Relaxed crystal structures

Tl2MgF4 (I4/mmm), relaxed in PBE:
{"group": "I4/mmm", "cell": {"a": 4.079, "c": 14.665}, "sites": [["Mg", "2a", 0, 0, 0], ["Tl", "4e", 0, 0, 0.3519], ["F", "4c", 0, 0.5, 0], ["F", "4e", 0, 0, 0.1371]]}

Tl2AlF5 (Cmcm), relaxed in PBE:
{"group": "Cmcm", "cell": {"a": 9.034, "b": 9.035, "c": 7.596}, "sites": [["Al", "4a", 0, 0, 0], ["F", "4c", 0, 0.0059, 0.25], ["F", "8e", 0.2009, 0, 0], ["F", "8f", 0, 0.2009, -0.0064], ["Tl", "8g", 0.2502, 0.2524, 0.25]]}

Tl3AlF6 (I4/m), relaxed in PBE:
{"group": "I4/m", "cell": {"a": 6.317, "c": 9.173}, "sites": [["Al", "2a", 0, 0, 0], ["Tl", "2b", 0, 0, 0.5], ["Tl", "4d", 0, 0.5, 0.25], ["F", "4e", 0, 0, 0.2014], ["F", "8h", 0.2598, 0.1336, 0]]}

Tl2BaF4 (I4/mmm), relaxed in PBE:
{"group": "I4/mmm", "cell": {"a": 4.427, "c": 17.53}, "sites": [["Ba", "2a", 0, 0, 0], ["Tl", "4e", 0, 0, 0.3346], ["F", "8g", 0, 0.5, 0.0884]]}

Tl2LaF5 (C2/c), relaxed in PBE:
{"group": "C2/c", "cell": {"a": 5.963, "b": 18.535, "c": 5.93, "beta": 89.71}, "sites": [["La", "4e", 0, 0.2323, 0.25], ["F", "4e", 0, 0.1, 0.25], ["F", "8f", 0.327, 0.1852, 0.4614], ["F", "8f", 0.7818, 0.1841, 0.575], ["Tl", "4e", 0, 0.5865, 0.25], ["Tl", "4e", 0, 0.9167, 0.25]]}

Tl2PbF4 (I4/mmm), relaxed in PBE:
{"group": "I4/mmm", "cell": {"a": 4.29, "c": 17.784}, "sites": [["Pb", "2a", 0, 0, 0], ["Tl", "4e", 0, 0, 0.3375], ["F", "8g", 0, 0.5, 0.0834]]}

Tl2RaF4 (I4/mmm), relaxed in PBE:
{"group": "I4/mmm", "cell": {"a": 4.527, "c": 17.367}, "sites": [["Ra", "2a", 0, 0, 0], ["Tl", "4e", 0, 0, 0.3323], ["F", "8g", 0, 0.5, 0.0926]]}

Tl2LaF5 (P63/mmc), relaxed in PBE:
{"group": "P6_3/mmc", "cell": {"a": 4.204, "c": 22.14}, "sites": [["La", "2c", "1/3", "2/3", 0.25], ["F", "2b", 0, 0, 0.25], ["F", "4f", "1/3", "2/3", 0.135], ["F", "4f", "1/3", "2/3", 0.6954], ["Tl", "4f", "1/3", "2/3", 0.5889]]}

Tl5Hf2F13 (P2/m), relaxed in PBE:
{"group": "P2/m", "cell": {"a": 7.98, "b": 6.42, "c": 8.554, "beta": 88.53}, "sites": [["F", "1a", 0, 0, 0], ["Tl", "1b", 0, 0.5, 0], ["Hf", "2m", 0.2111, 0, 0.1634], ["Tl", "2n", 0.2283, 0.5, 0.4287], ["Tl", "2m", 0.7013, 0, 0.2696], ["F", "4o", 0.0466, 0.2131, 0.2671], ["F", "4o", 0.3708, 0.1934, 0.2853], ["F", "4o", 0.2814, 0.2068, 0.9933]]}

Tl5Hf2F13 (C2/m), relaxed in PBE:
{"group": "C2/m", "cell": {"a": 14.157, "b": 6.368, "c": 10.357, "beta": 108.62}, "sites": [["Tl", "2a", 0, 0, 0], ["Tl", "4i", 0.1332, 0, 0.4443], ["Tl", "4i", 0.3313, 0, 0.1621], ["Hf", "4i", 0.3745, 0, 0.8051], ["F", "2b", 0, 0.5, 0], ["F", "8j", 0.0279, 0.2888, 0.2327], ["F", "8j", 0.1702, 0.2905, 0.0741], ["F", "8j", 0.2203, 0.3028, 0.3385]]}

Tl3AlF6 (P-3m1), relaxed in PBE:
{"group": "P-3m1", "cell": {"a": 6.354, "c": 11.364}, "sites": [["Al", "2d", "1/3", "2/3", 0.2247], ["Tl", "2d", "1/3", "2/3", 0.5505], ["Tl", "2d", "1/3", "2/3", 0.9185], ["Tl", "2c", 0, 0, 0.2593], ["F", "6i", 0.4701, 0.5299, 0.3182], ["F", "6i", 0.1977, 0.8023, 0.129]]}

Tl3AlF6 (R-3m), relaxed in PBE:
{"group": "R-3m", "cell": {"a": 6.043, "c": 35.574}, "sites": [["Tl", "6c", 0, 0, 0.0732], ["Tl", "6c", 0, 0, 0.1914], ["Tl", "6c", 0, 0, 0.3131], ["Al", "6c", 0, 0, 0.429], ["F", "18h", 0.1437, 0.8563, 0.3979], ["F", "18h", 0.147, 0.853, 0.5432]]}

Tl3GaF6 (P-31c), relaxed in PBE:
{"group": "P-31c", "cell": {"a": 6.709, "c": 10.994}, "sites": [["Tl", "2a", 0, 0, 0.25], ["Tl", "4f", "1/3", "2/3", 0.567], ["Ga", "2c", "1/3", "2/3", 0.25], ["F", "12i", 0.1046, 0.4286, 0.1459]]}

Tl2BiF5 (C2/c), relaxed in PBE:
{"group": "C2/c", "cell": {"a": 6.924, "b": 14.187, "c": 6.861, "beta": 93.05}, "sites": [["Bi", "4e", 0, 0.0728, 0.25], ["F", "4e", 0, 0.225, 0.25], ["F", "8f", 0.3055, 0.0978, 0.3822], ["F", "8f", 0.8772, 0.0863, 0.5527], ["Tl", "4e", 0, 0.4255, 0.25], ["Tl", "4e", 0, 0.748, 0.25]]}
